Relaxed structures from a DFT study of a Ga vacancy near the interface of Al2O3 on GaN(0001)

They can include metastable forms and reference structures, such as a clean host or a free molecule. Learned potentials proposed many of the starting structures, and made any amorphous part.

A periodic cell (Al52Ga74H4N75O79, charge +4, net moment 1 μB), relaxed in r2SCAN:
284
Lattice="11.4785 0 0 -0.4415 11.47 0 -0.3313 -0.3754 23.6772" pbc="T T T"
N 2.502 3.986 0.035
N 0.814 10.125 0.027
N 8.716 2.473 0.109
N 10.919 4.78 0.096
N 4.445 6.181 0.084
N 10.045 7.901 0.126
N 6.544 0.135 0.239
N 0.306 1.717 0.167
N 1.659 7.077 0.245
N 3.936 9.378 0.206
N 9.162 10.904 0.252
N 6.942 8.338 0.41
Ga 5.11 1.424 0.682
Ga 2.135 2.188 0.683
Ga 2.548 10.642 0.748
Ga 10.463 3.02 0.787
Ga 7.226 3.416 0.788
Ga 4.268 4.411 0.752
Ga 1.251 5.24 0.766
Ga 3.433 7.625 0.813
Ga 0.351 8.418 0.771
Ga 10.984 11.371 0.776
Ga 8.306 0.694 0.852
Ga 9.932 6.188 0.86
Ga 8.823 9.138 0.906
Ga 5.633 9.844 0.925
N 6.982 7.149 1.08
N 6.792 7.079 2.355
N 7.375 3.778 2.649
N 5.173 1.487 2.659
N 2.105 2.225 2.652
N 10.494 3.006 2.718
N 4.294 4.511 2.699
N 1.222 5.292 2.711
N 9.637 6.073 2.717
N 3.422 7.62 2.741
N 0.333 8.37 2.718
N 2.536 10.651 2.705
N 10.957 11.418 2.715
N 8.278 0.739 2.767
N 8.762 9.167 2.799
N 5.618 9.944 2.815
Ga 7.871 5.534 3.277
Ga 6.497 0.268 3.41
Ga 3.416 0.963 3.36
Ga 0.356 1.724 3.369
Ga 8.745 2.51 3.398
Ga 5.602 3.242 3.371
Ga 2.502 3.976 3.372
Ga 10.957 4.762 3.403
Ga 4.504 6.243 3.417
Ga 1.619 7.083 3.387
Ga 10.072 7.876 3.434
Ga 6.986 8.771 3.433
Ga 3.845 9.412 3.419
Ga 0.788 10.151 3.399
Ga 9.204 10.966 3.42
N 7.822 5.572 5.207
N 6.512 0.223 5.331
N 3.414 0.967 5.302
N 0.338 1.724 5.309
N 8.726 2.511 5.32
N 5.631 3.255 5.291
N 2.528 4.015 5.308
N 10.928 4.783 5.326
N 4.753 6.323 5.28
N 1.652 7.072 5.318
N 10.055 7.845 5.344
N 6.961 8.629 5.325
N 3.854 9.389 5.339
N 0.771 10.133 5.331
N 9.174 10.924 5.344
Ga 7.393 3.781 5.943
Ga 6.528 6.839 5.937
Ga 11.386 -0.054 6.008
Ga 8.278 0.719 5.993
Ga 5.171 1.473 5.978
Ga 2.091 2.226 5.992
Ga 10.502 2.991 5.989
Ga 4.299 4.512 5.95
Ga 1.212 5.293 5.999
Ga 9.595 6.057 5.957
Ga 3.405 7.613 5.975
Ga 0.344 8.356 6.008
Ga 8.745 9.138 5.997
Ga 5.618 9.913 5.986
Ga 2.523 10.663 5.995
N -0.086 -0.078 7.945
N 8.281 0.697 7.924
N 5.163 1.472 7.903
N 2.085 2.22 7.936
N 10.506 2.974 7.928
N 7.397 3.771 7.875
N 4.302 4.535 7.867
N 1.204 5.283 7.946
N 9.585 6.042 7.89
N 6.525 6.841 7.86
N 3.412 7.592 7.897
N 0.341 8.332 7.94
N 8.751 9.121 7.922
N 5.621 9.908 7.911
N 2.517 10.646 7.925
Ga 8.725 2.483 8.542
Ga 5.624 3.252 8.516
Ga 2.554 4.002 8.549
Ga 7.821 5.552 8.547
Ga 4.757 6.324 8.492
Ga 6.965 8.642 8.524
Ga 6.501 0.229 8.582
Ga 3.411 0.944 8.592
Ga 0.331 1.685 8.631
Ga 10.891 4.769 8.572
Ga 1.663 7.071 8.593
Ga 10.053 7.813 8.576
Ga 3.85 9.385 8.554
Ga 0.776 10.104 8.633
Ga 9.186 10.911 8.597
N 5.616 3.257 10.439
N 4.767 6.335 10.403
N 6.976 8.683 10.446
N 6.475 0.272 10.525
N 3.388 0.919 10.535
N 8.728 2.477 10.468
N 2.587 3.99 10.5
N 10.865 4.757 10.537
N 7.788 5.547 10.493
N 10.056 7.776 10.518
N 3.843 9.384 10.482
N 9.207 10.912 10.537
N 0.324 1.643 10.611
N 1.687 7.032 10.566
N 0.783 10.028 10.587
Ga 7.38 3.734 11.047
Ga 1.207 5.221 11.023
Ga 2.107 2.21 11.15
Ga 10.463 2.941 11.135
Ga 4.367 4.571 11.062
Ga 6.493 6.885 11.06
Ga 3.478 7.6 11.093
Ga 8.764 9.133 11.081
Ga 5.618 9.941 11.076
Ga 8.271 0.698 11.186
Ga 5.115 1.528 11.184
Ga 9.521 6.038 11.207
Ga 2.522 10.608 11.223
Ga 0.327 8.241 11.252
Ga -0.518 11.28 11.325
H 8.333 0.686 12.722
O 6.551 7.404 12.825
O 7.318 3.344 12.865
O 4.807 4.786 12.895
O 1.053 4.993 12.857
O 3.879 7.519 12.894
O 9.068 8.996 12.915
O 5.314 10.026 12.886
O 4.695 1.955 12.978
O 1.845 2.389 12.983
O 8.991 6.163 13.046
O 10.412 2.979 13.082
O 0.215 7.834 13.147
O -0.25 10.697 13.131
O 2.537 10.782 13.102
Al 8.11 7.713 13.613
Al 5.62 3.308 13.73
Al 0.573 3.485 13.748
Al 5.275 8.414 13.796
Al 8.739 2.856 13.877
Al 4.061 6.065 13.891
Al 0.85 6.372 13.942
Al 4.137 10.92 13.972
Al 10.578 9.189 14.055
Al 2.962 2.304 14.375
Al 1.144 11.043 14.362
Al 9.351 5.716 14.727
O 2.458 6.161 14.732
O 8.694 1.311 14.793
O 6.963 8.623 14.846
O 4.138 3.569 14.946
O -0.318 5.337 14.905
O 5.58 0.476 15.014
O 9.635 7.598 15.032
O 4.267 9.43 14.989
O 8.987 4.042 15.135
O 5.09 6.833 15.081
O 3.127 0.669 15.179
O 6.688 2.965 15.205
O 0.486 0.717 15.251
O 1.433 3.088 15.294
O 0.665 9.508 15.291
O 9.451 10.223 15.274
Al 10.205 0.488 15.395
Al 7.051 1.179 15.611
O 7.624 5.976 15.697
Al 7.914 9.682 15.925
Al 6.51 7.317 16.111
Al 7.481 4.234 16.22
Al 4.537 0.833 16.494
Al 2.517 6.521 16.454
Al 0.686 2.036 16.61
Al 4.278 3.936 16.649
O 7.225 11.099 16.586
Al -0.133 5.255 16.691
Al 4.121 9.18 16.677
O 10.383 1.56 16.802
O 0.798 6.741 16.78
Al 9.564 7.704 16.814
O 2.704 8.198 16.9
Al 0.937 8.822 16.925
O 7.965 8.325 17.093
O 6.156 1.462 17.237
O 5.878 4.525 17.236
O 3.794 2.35 17.252
O 9.825 6.029 17.304
O 3.193 5.189 17.414
O 5.381 8.059 17.371
O 0.139 3.729 17.525
O 4.043 10.761 17.497
O 10.709 8.736 17.628
O 8.533 3.821 17.72
Al 9.486 2.395 18.009
Al 7.098 0.327 18.105
O 1.512 1.421 18.167
O 1.567 9.783 18.461
O 8.479 1.131 18.75
Al 9.067 5.264 18.714
Al 3.184 2.25 18.893
Al 5.807 4.605 18.994
Al 5.106 7.661 19.061
Al 1.504 -0.095 19.17
Al 2.915 5.293 19.348
Al 10.217 9.211 19.311
O 5.92 10.752 19.329
O -0.66 10.979 19.301
Al 0.296 3.455 19.366
O 2.131 3.647 19.42
O 4.657 5.991 19.437
Al 4.103 10.644 19.378
O 10.514 2.213 19.468
O 7.444 5.19 19.542
O 1.662 6.613 19.453
O 3.802 8.792 19.505
O 3.399 0.581 19.607
O 4.805 3.293 19.647
O 10.638 4.954 19.62
O 8.649 10.129 19.574
Al 9.85 0.475 19.693
Al 1.992 8.435 19.673
O 9.611 7.369 19.832
Al -0.137 6.672 19.988
O 6.525 7.993 20.013
Al 7.077 9.621 19.983
O 0.223 8.518 20.163
O 1.594 -0.302 21.12
O 6.707 2.075 21.329
O 0.502 3.53 21.322
O 3.042 5.112 21.273
Al 7.553 5.055 21.29
O 9.289 0.639 21.436
O 4.015 10.636 21.359
Al 5.21 2.923 21.466
O 2.105 8.618 21.523
Al 3.169 0.447 21.636
O 3.435 2.273 21.564
O 8.874 3.886 21.614
O 5.856 4.743 21.693
O -0.521 6.273 21.724
O 10.071 9.294 21.728
Al 2.222 3.606 21.789
Al 10.605 4.508 21.849
Al 9.613 7.478 21.809
Al 0.52 9.577 21.755
O 7.245 9.568 21.797
Al 8.312 2.113 21.887
Al 4.471 5.864 21.927
O 7.95 6.655 21.934
O 4.87 7.602 21.859
Al 6.639 7.883 21.956
Al 3.717 9.009 22.014
Al 8.775 10.445 22.093
H -0.045 1.335 22.822
H 6.212 -0.286 22.894
H 1.326 6.721 22.901
N 3.074 0.511 23.639
N 5.229 2.832 23.66

A periodic cell (Al52Ga74H4N75O79, charge +4, net moment 1 μB), relaxed in r2SCAN:
284
Lattice="11.4785 0 0 -0.4415 11.47 0 -0.3313 -0.3754 23.6772" pbc="T T T"
N 2.475 3.993 0.042
N 0.81 10.122 0.027
N 8.672 2.55 0.122
N 10.867 4.831 0.095
N 4.499 6.193 0.084
N 6.546 0.101 0.224
N 0.292 1.717 0.167
N 1.649 7.074 0.238
N 3.92 9.348 0.164
N 10.094 7.89 0.279
N 7.059 8.292 0.274
N 9.133 10.904 0.269
N 7.648 6.03 0.611
N 6.796 6.942 0.573
Ga 5.152 1.456 0.652
Ga 2.135 2.188 0.664
Ga 7.243 3.738 0.747
Ga 4.252 4.435 0.727
Ga 2.563 10.64 0.721
Ga 8.283 0.751 0.828
Ga 10.447 3.043 0.76
Ga 1.198 5.249 0.751
Ga 3.446 7.583 0.783
Ga 0.384 8.412 0.822
Ga 5.655 9.752 0.817
Ga 10.97 11.362 0.764
Ga 9.676 6.139 0.86
Ga 8.777 9.11 0.898
N 5.187 1.459 2.647
N 2.111 2.194 2.644
N 10.5 2.989 2.712
N 7.389 3.741 2.697
N 4.302 4.474 2.698
N 1.239 5.275 2.709
N 3.427 7.587 2.731
N 5.651 9.849 2.744
N 2.561 10.623 2.691
N 10.971 11.389 2.711
N 8.287 0.691 2.758
N 9.656 6.048 2.783
N 0.35 8.357 2.759
N 8.754 9.103 2.81
Ga 3.429 0.937 3.342
Ga 6.496 0.244 3.373
Ga 0.363 1.704 3.359
Ga 8.762 2.441 3.394
Ga 5.619 3.211 3.373
Ga 2.507 3.939 3.361
Ga 11.009 4.73 3.415
Ga 1.622 7.061 3.399
Ga 3.857 9.371 3.399
Ga 0.815 10.137 3.407
Ga 9.235 10.945 3.412
Ga 8.11 5.272 3.497
Ga 4.411 6.178 3.462
Ga 10.095 7.838 3.458
Ga 7.061 8.961 3.571
N 6.526 0.179 5.304
N 3.43 0.943 5.289
N 0.351 1.701 5.303
N 8.745 2.477 5.324
N 5.649 3.224 5.3
N 2.545 3.99 5.303
N 10.951 4.756 5.343
N 7.862 5.526 5.322
N 4.768 6.294 5.296
N 1.674 7.046 5.33
N 3.874 9.364 5.324
N 0.791 10.116 5.337
N 9.193 10.888 5.338
N 10.078 7.82 5.368
N 6.982 8.604 5.381
Ga -0.072 -0.072 6.015
Ga 8.295 0.682 5.991
Ga 5.183 1.44 5.971
Ga 2.107 2.2 5.988
Ga 10.522 2.963 6.006
Ga 7.402 3.711 6
Ga 4.313 4.472 5.965
Ga 1.239 5.265 6.017
Ga 9.655 6.042 6.024
Ga 6.535 6.802 5.965
Ga 3.42 7.596 5.991
Ga 0.372 8.34 6.021
Ga 8.796 9.113 6.044
Ga 5.608 9.899 6.019
Ga 2.543 10.645 5.994
N -0.067 -0.094 7.949
N 8.302 0.671 7.917
N 5.185 1.449 7.894
N 2.105 2.201 7.928
N 10.528 2.954 7.941
N 7.422 3.742 7.91
N 4.322 4.514 7.872
N 9.617 6.024 7.933
N 6.549 6.816 7.876
N 3.437 7.575 7.904
N 0.361 8.316 7.948
N 8.777 9.097 7.95
N 5.64 9.885 7.924
N 2.541 10.63 7.921
N 1.227 5.263 7.959
Ga 5.64 3.23 8.528
Ga 4.778 6.302 8.509
Ga 6.987 8.618 8.544
Ga 6.524 0.211 8.585
Ga 3.429 0.932 8.598
Ga 0.36 1.669 8.647
Ga 8.752 2.451 8.564
Ga 2.576 3.975 8.561
Ga 10.917 4.745 8.605
Ga 7.85 5.531 8.582
Ga 1.685 7.056 8.602
Ga 10.084 7.793 8.621
Ga 3.865 9.369 8.569
Ga 0.799 10.089 8.638
Ga 9.208 10.893 8.614
N 5.64 3.25 10.434
N 4.792 6.321 10.412
N 6.502 0.25 10.511
N 3.407 0.922 10.534
N 8.752 2.453 10.481
N 2.613 3.972 10.502
N 7.822 5.535 10.521
N 10.081 7.757 10.55
N 6.999 8.662 10.456
N 3.863 9.376 10.487
N 9.226 10.892 10.541
N 0.355 1.634 10.621
N 10.889 4.744 10.558
N 1.71 7.03 10.562
N 0.808 10.022 10.584
Ga 1.24 5.215 11.01
Ga 10.489 2.926 11.15
Ga 7.403 3.719 11.055
Ga 4.387 4.555 11.075
Ga 6.519 6.864 11.089
Ga 3.5 7.588 11.098
Ga 8.783 9.114 11.108
Ga 5.645 9.922 11.072
Ga 8.29 0.675 11.199
Ga 5.153 1.512 11.172
Ga 2.132 2.208 11.205
Ga 2.545 10.612 11.219
Ga 9.548 6.021 11.28
Ga 0.353 8.241 11.267
Ga -0.5 11.274 11.321
H 8.328 0.63 12.73
O 1.14 5.027 12.831
O 6.59 7.387 12.842
O 4.789 1.907 12.942
O 7.327 3.347 12.863
O 4.807 4.776 12.903
O 3.897 7.506 12.889
O 9.085 8.972 12.928
O 5.35 10.005 12.877
O 1.827 2.438 13.033
O 10.411 2.997 13.072
O 9.042 6.139 13.119
O -0.238 10.713 13.109
O 2.563 10.834 13.088
O 0.244 7.855 13.157
Al 5.612 3.286 13.721
Al 8.151 7.678 13.661
Al 0.522 3.594 13.779
Al 5.303 8.393 13.804
Al 8.742 2.878 13.869
Al 4.058 6.061 13.908
Al 0.876 6.386 13.923
Al 4.176 10.911 13.927
Al 10.583 9.2 14.073
Al 1.15 11.123 14.318
Al 2.842 2.373 14.497
O 8.677 1.324 14.769
O -0.262 5.235 14.8
O 2.459 6.191 14.757
O 4.105 3.579 14.943
Al 9.373 5.731 14.876
O 6.976 8.625 14.855
O 5.553 0.458 15.016
O 4.25 9.427 14.957
O 8.986 4.021 15.146
O 5.091 6.856 15.073
O 9.671 7.624 15.084
O 3.062 0.729 15.213
O 0.449 0.77 15.209
O 6.657 2.955 15.198
O 0.733 9.602 15.236
O 9.461 10.243 15.235
Al 10.172 0.498 15.379
O 1.366 3.148 15.355
Al 7.038 1.168 15.589
O 7.567 5.956 15.653
Al 7.965 9.65 15.936
Al 6.519 7.321 16.111
Al 7.468 4.217 16.21
Al 4.512 0.836 16.482
Al 2.458 6.508 16.492
Al 0.635 1.992 16.633
Al 4.287 3.951 16.649
Al -0.089 5.075 16.588
Al 4.095 9.173 16.64
O 7.251 11.088 16.574
O 10.346 1.461 16.852
O 9.79 5.83 16.933
O 0.774 6.541 16.866
O 2.632 8.218 16.886
Al 0.996 9.062 16.884
Al 9.64 7.625 16.964
O 7.997 8.287 17.088
O 6.143 1.448 17.214
O 3.798 2.366 17.25
O 5.876 4.528 17.227
O 5.354 8.077 17.347
O 3.209 5.195 17.423
O 10.783 8.894 17.445
O 0.047 3.598 17.527
O 3.991 10.753 17.474
O 8.499 3.809 17.722
Al 9.505 2.423 18.022
Al 7.115 0.349 18.078
O 1.524 1.421 18.158
O 1.567 9.844 18.491
Al 9.098 5.365 18.567
O 8.469 1.153 18.775
Al 3.196 2.282 18.892
Al 5.82 4.633 18.982
O 9.69 7.2 19.011
Al 5.074 7.675 19.03
Al 10.271 9.307 19.104
Al 1.521 -0.037 19.208
O 5.907 10.766 19.279
O -0.645 11.033 19.297
Al 0.278 3.461 19.375
O 2.113 3.661 19.41
Al 2.914 5.307 19.351
O 4.656 6.009 19.416
Al 4.085 10.65 19.352
O 10.513 2.208 19.512
O 10.64 4.933 19.521
O 7.462 5.257 19.471
O 1.652 6.628 19.461
O 3.766 8.794 19.498
O 8.692 10.105 19.497
O 3.395 0.606 19.616
O 4.802 3.318 19.64
Al 1.939 8.432 19.648
Al 9.846 0.504 19.701
Al -0.207 6.666 19.807
O 6.523 8.035 19.931
Al 7.098 9.658 19.889
O 0.101 8.511 20.095
O 1.577 -0.279 21.137
Al 7.596 5.128 21.206
O 6.683 2.057 21.328
O 0.492 3.604 21.33
O 3.07 5.118 21.269
O 3.991 10.629 21.338
O 9.269 0.638 21.446
Al 5.215 2.953 21.456
O 2.037 8.632 21.481
Al 3.175 0.464 21.638
O 3.43 2.295 21.568
O 8.854 3.917 21.592
O 5.905 4.787 21.639
O 10.803 6.333 21.567
Al 0.481 9.589 21.743
O 7.221 9.632 21.709
Al 2.218 3.635 21.796
Al 10.566 4.545 21.841
O 8.028 6.779 21.781
O 4.876 7.62 21.801
Al 6.643 7.943 21.791
O 10.023 9.252 21.778
Al 8.283 2.14 21.891
Al 4.497 5.873 21.944
Al 3.678 8.994 21.957
Al 9.648 7.522 22.122
Al 8.744 10.454 22.109
H -0.056 1.331 22.821
H 6.222 -0.293 22.878
H 1.326 6.74 22.894
N 3.094 0.52 23.638
N 5.244 2.873 23.672

A periodic cell (Al52Ga74H4N75O79, net moment 1 μB), relaxed in r2SCAN:
284
Lattice="11.4785 0 0 -0.4415 11.47 0 -0.3313 -0.3754 23.6772" pbc="T T T"
N 0.784 10.094 0.035
N 8.742 2.446 0.107
N 2.522 3.996 0.085
N 10.968 4.782 0.123
N 7.004 8.781 0.077
N 6.524 0.195 0.237
N 0.33 1.69 0.189
N 4.681 6.258 0.205
N 3.889 9.372 0.195
N 1.665 7.077 0.266
N 10.037 7.839 0.292
N 9.155 10.894 0.283
Ga 5.138 1.503 0.675
Ga 2.152 2.201 0.7
Ga 7.324 3.712 0.67
Ga 2.533 10.631 0.744
Ga 8.293 0.729 0.849
Ga 10.473 3.01 0.767
Ga 4.32 4.511 0.762
Ga 1.242 5.25 0.798
Ga 9.612 6.02 0.808
Ga 3.502 7.559 0.824
Ga 0.341 8.365 0.834
Ga 5.617 9.865 0.847
Ga 10.966 11.347 0.795
Ga 8.713 9.094 0.909
N 5.173 1.456 2.667
N 2.099 2.206 2.675
N 10.493 2.979 2.72
N 7.384 3.735 2.662
N 4.29 4.487 2.732
N 1.22 5.271 2.745
N 9.607 6.024 2.747
N 2.528 10.632 2.712
N 10.945 11.384 2.739
N 8.278 0.698 2.778
N 3.41 7.582 2.77
N 0.335 8.342 2.772
N 8.719 9.105 2.82
N 5.629 9.877 2.773
N 6.511 6.812 2.981
Ga 3.42 0.945 3.345
Ga 5.626 3.228 3.338
Ga 7.853 5.483 3.348
Ga 4.704 6.273 3.347
Ga 6.494 0.208 3.373
Ga 0.346 1.705 3.36
Ga 8.72 2.491 3.367
Ga 2.534 3.978 3.364
Ga 10.941 4.753 3.386
Ga 1.654 7.054 3.396
Ga 10.05 7.811 3.402
Ga 6.952 8.634 3.425
Ga 3.849 9.365 3.383
Ga 0.785 10.121 3.405
Ga 9.177 10.903 3.405
N 6.508 0.192 5.321
N 3.414 0.943 5.306
N 0.337 1.698 5.319
N 8.73 2.476 5.324
N 5.636 3.23 5.298
N 2.527 3.987 5.325
N 10.933 4.755 5.339
N 7.843 5.519 5.311
N 4.74 6.295 5.319
N 1.649 7.048 5.346
N 10.051 7.813 5.347
N 3.856 9.365 5.332
N 0.773 10.112 5.349
N 6.959 8.608 5.366
N 9.177 10.89 5.35
Ga 4.303 4.502 5.928
Ga 6.517 6.801 5.943
Ga 11.383 -0.077 5.998
Ga 8.279 0.689 5.966
Ga 5.175 1.455 5.953
Ga 2.093 2.206 5.978
Ga 10.499 2.968 5.98
Ga 7.397 3.74 5.956
Ga 1.215 5.265 5.991
Ga 9.604 6.028 5.971
Ga 3.417 7.575 5.956
Ga 0.336 8.327 5.993
Ga 8.742 9.102 5.986
Ga 5.619 9.884 5.971
Ga 2.533 10.637 5.98
N 8.285 0.674 7.917
N 5.167 1.455 7.898
N 2.088 2.203 7.938
N 10.511 2.955 7.94
N 7.407 3.743 7.904
N 4.306 4.514 7.872
N 9.6 6.024 7.918
N 6.534 6.818 7.89
N 3.417 7.578 7.904
N 0.339 8.316 7.944
N 8.759 9.096 7.931
N 5.623 9.888 7.913
N 2.524 10.633 7.927
N -0.083 -0.092 7.951
N 1.208 5.263 7.961
Ga 8.731 2.456 8.544
Ga 5.626 3.238 8.508
Ga 2.564 3.982 8.543
Ga 4.761 6.304 8.488
Ga 6.97 8.62 8.517
Ga 3.854 9.368 8.543
Ga 6.504 0.209 8.56
Ga 3.415 0.935 8.585
Ga 0.341 1.672 8.631
Ga 10.897 4.751 8.582
Ga 7.834 5.533 8.559
Ga 1.669 7.059 8.578
Ga 10.059 7.791 8.59
Ga 0.782 10.087 8.616
Ga 9.187 10.885 8.584
N 5.626 3.256 10.433
N 4.776 6.324 10.41
N 6.983 8.67 10.448
N 6.482 0.255 10.506
N 3.394 0.928 10.538
N 8.736 2.456 10.48
N 2.596 3.978 10.502
N 7.809 5.537 10.52
N 10.064 7.756 10.541
N 3.848 9.379 10.481
N 9.211 10.89 10.53
N 0.34 1.637 10.626
N 10.87 4.746 10.555
N 1.692 7.032 10.561
N 0.795 10.021 10.578
Ga 7.388 3.723 11.049
Ga 1.22 5.218 11.003
Ga 10.471 2.93 11.144
Ga 4.372 4.561 11.069
Ga 6.505 6.873 11.071
Ga 3.485 7.591 11.086
Ga 8.767 9.113 11.094
Ga 5.627 9.928 11.063
Ga 8.274 0.673 11.181
Ga 5.14 1.523 11.171
Ga 2.118 2.215 11.199
Ga 2.533 10.614 11.206
Ga 9.53 6.022 11.275
Ga 0.334 8.239 11.254
Ga -0.516 11.272 11.302
H 8.305 0.619 12.714
O 1.106 5.029 12.833
O 6.581 7.391 12.834
O 4.784 1.934 12.949
O 7.315 3.369 12.871
O 4.772 4.781 12.912
O 3.882 7.515 12.886
O 9.073 8.964 12.922
O 5.332 10.008 12.877
O 1.837 2.452 13.036
O 10.397 3.004 13.08
O 9.033 6.133 13.132
O -0.251 10.705 13.094
O 2.553 10.835 13.086
O 0.225 7.853 13.16
Al 5.605 3.308 13.743
Al 8.14 7.674 13.662
Al 0.516 3.589 13.789
Al 5.294 8.395 13.805
Al 8.727 2.901 13.883
Al 4.032 6.074 13.913
Al 0.843 6.38 13.935
Al 4.161 10.911 13.941
Al 10.57 9.198 14.071
Al 1.134 11.132 14.302
Al 2.856 2.393 14.509
O 8.662 1.33 14.749
O -0.28 5.233 14.825
O 2.433 6.2 14.755
Al 9.348 5.737 14.91
O 6.968 8.628 14.852
O 5.547 0.471 15.014
O 4.128 3.59 14.989
O 4.247 9.43 14.969
O 5.084 6.864 15.058
O 9.654 7.627 15.098
O 3.061 0.737 15.206
O 0.428 0.782 15.169
O 6.662 2.974 15.218
O 8.98 4.02 15.176
O 0.716 9.62 15.231
O 9.446 10.245 15.217
Al 10.154 0.501 15.365
O 1.373 3.14 15.351
Al 7.034 1.175 15.593
O 7.533 5.946 15.648
Al 7.963 9.644 15.944
Al 6.504 7.323 16.121
Al 7.466 4.221 16.28
Al 4.51 0.844 16.501
Al 2.43 6.495 16.504
Al 0.637 1.974 16.629
Al -0.144 5.072 16.63
O 7.262 11.098 16.565
Al 4.34 3.962 16.717
Al 4.075 9.169 16.659
O 10.335 1.44 16.838
O 2.599 8.219 16.844
O 0.751 6.515 16.89
Al 0.982 9.09 16.888
O 9.739 5.829 16.95
Al 9.625 7.614 17.015
O 7.975 8.273 17.08
O 6.157 1.447 17.209
O 3.819 2.366 17.278
O 5.337 8.071 17.341
O 5.926 4.518 17.35
O 3.226 5.209 17.398
O 10.771 8.905 17.433
O 0.004 3.556 17.498
O 3.982 10.76 17.463
O 8.516 3.818 17.761
Al 9.573 2.458 18.025
Al 7.153 0.375 18.084
O 1.515 1.385 18.108
O 1.559 9.85 18.475
Al 9.076 5.359 18.676
O 8.502 1.194 18.764
Al 3.311 2.323 18.971
O 9.699 7.221 19
Al 5.069 7.676 19.049
Al 10.273 9.302 19.115
Al 1.537 -0.023 19.203
Al 5.889 4.642 19.175
O 2.146 3.678 19.337
O 8.683 10.12 19.349
O 5.911 10.798 19.254
O -0.626 11.017 19.312
Al 0.326 3.473 19.379
O 10.722 4.964 19.429
Al 2.945 5.321 19.391
O 4.66 6.01 19.372
O 3.75 8.813 19.424
Al 4.094 10.653 19.364
O 10.583 2.195 19.497
O 1.68 6.64 19.464
O 3.398 0.604 19.602
Al 9.871 0.503 19.679
O 4.82 3.272 19.663
O 7.542 5.204 19.677
Al 1.947 8.444 19.654
Al -0.192 6.665 19.817
O 6.501 8.086 19.921
Al 7.115 9.682 19.854
O 0.114 8.5 20.081
O 1.581 -0.281 21.137
O 6.733 2.095 21.348
O 0.557 3.637 21.304
O 3.091 5.128 21.295
O 3.978 10.618 21.33
O 9.324 0.619 21.411
O 3.412 2.287 21.549
O 8.999 3.82 21.522
O 5.82 4.781 21.533
O 2.039 8.65 21.474
Al 5.241 2.957 21.55
Al 7.621 5.102 21.574
O 10.765 6.31 21.554
O 7.242 9.741 21.625
Al 3.166 0.459 21.677
O 8.001 6.899 21.738
O 4.83 7.634 21.745
O 10.019 9.251 21.741
Al 6.613 8.036 21.845
Al 0.475 9.59 21.763
Al 8.352 2.123 21.891
Al 2.254 3.655 21.877
Al 10.621 4.509 21.916
Al 3.665 8.995 22.018
Al 4.501 5.889 22.085
Al 9.611 7.517 22.14
Al 8.76 10.467 22.139
H -0.018 1.295 22.845
H 6.222 -0.221 22.893
H 1.355 6.728 22.923
N 7.749 4.921 23.564
N 3.082 0.514 23.653
N 5.246 2.873 23.652
